Relaxed surfaces of TlTmTe2 (R-3m)

Miller indices refer to the conventional cell with roughly a = 4.4 Å, c = 24.3 Å. A slab's termination, or an adsorbate's site, needn't be the most stable one. Unless it was free, the lattice is the bulk crystal's, which may come from another functional.

A (0001) slab (8 Te, 4 Tl and 4 Tm atoms), relaxed in r2SCAN+rVV10:
16
Lattice="4.3534 0 0 0 7.5402 0 0 0 31.4881" pbc="T T F"
Tl 0 0.049 8.031
Te 0 2.548 9.969
Te 2.177 6.257 9.974
Tm 2.177 1.276 11.654
Tm 0 5.007 11.731
Te 0 0 13.392
Te 2.177 3.769 13.426
Tl 2.177 6.31 15.692
Tl 0 2.487 15.796
Te 2.177 1.257 18.096
Te 0 5.028 18.062
Tm 2.177 3.79 19.757
Tm 0 7.521 19.834
Te 0 2.54 21.515
Te 2.177 6.249 21.519
Tl 2.177 1.207 23.457

A (0001) slab (4 Te, 2 Tl and 2 Tm atoms), relaxed in r2SCAN+rVV10 with the first 3 atoms held:
8
Lattice="4.3534 0 0 -2.1767 3.7701 0 0 0 29.1564" pbc="T T F"
Tm 2.177 1.257 11.697
Te 0 0 13.412
Tl 0 2.513 15.744
Tl 0 0 7.745
Te 0 2.513 9.882
Te 2.177 1.257 17.786
Tm 0 0 19.644
Te 0 2.513 21.207

A (10-17) slab (24 Te, 12 Tl and 12 Tm atoms), relaxed in r2SCAN+rVV10:
48
Lattice="8.7067 0 0 -2.1767 11.9541 0 0 0 30.6164" pbc="T T F"
Tl 6.527 11.584 7.868
Te 0.004 9.331 8.516
Te 4.351 9.325 8.515
Tm 2.173 7.33 9.216
Tm 6.535 7.354 9.232
Te 0.004 5.281 9.256
Te 4.351 5.287 9.266
Tl 6.504 2.847 10.221
Tl 2.202 2.857 10.18
Te 4.354 0.281 11.032
Te 0 0.287 11.058
Tm 0.017 10.192 11.459
Tm 4.337 10.19 11.455
Te 2.176 8.085 12.006
Te 6.531 8.107 12.021
Tl -0.008 5.545 12.639
Tl 4.362 5.551 12.652
Te 2.172 3.043 13.591
Te 6.535 3.045 13.611
Tm 4.357 0.945 13.995
Tm -0.004 0.952 14.055
Te -0.001 10.831 14.432
Te 4.355 10.827 14.431
Tl 2.172 8.317 15.307
Tl 6.535 8.329 15.31
Te 0.001 5.816 16.185
Te 4.352 5.82 16.185
Tm 2.181 3.741 16.562
Tm 6.526 3.747 16.622
Te 0.005 1.649 17.026
Te 4.348 1.648 17.005
Tl 0.008 11.102 17.977
Tl 4.345 11.095 17.964
Te 2.175 8.539 18.596
Te 6.53 8.561 18.611
Tm -0.017 6.454 19.157
Tm 4.37 6.457 19.161
Te 2.177 4.405 19.559
Te 6.529 4.412 19.585
Tl -0.026 1.835 20.436
Tl 4.379 1.846 20.395
Tm 2.172 9.292 21.385
Tm 6.534 9.317 21.4
Te -0.004 11.366 21.36
Te 4.356 11.36 21.351
Te -0.004 7.315 22.1
Te 4.355 7.322 22.102
Tl 2.18 5.063 22.748
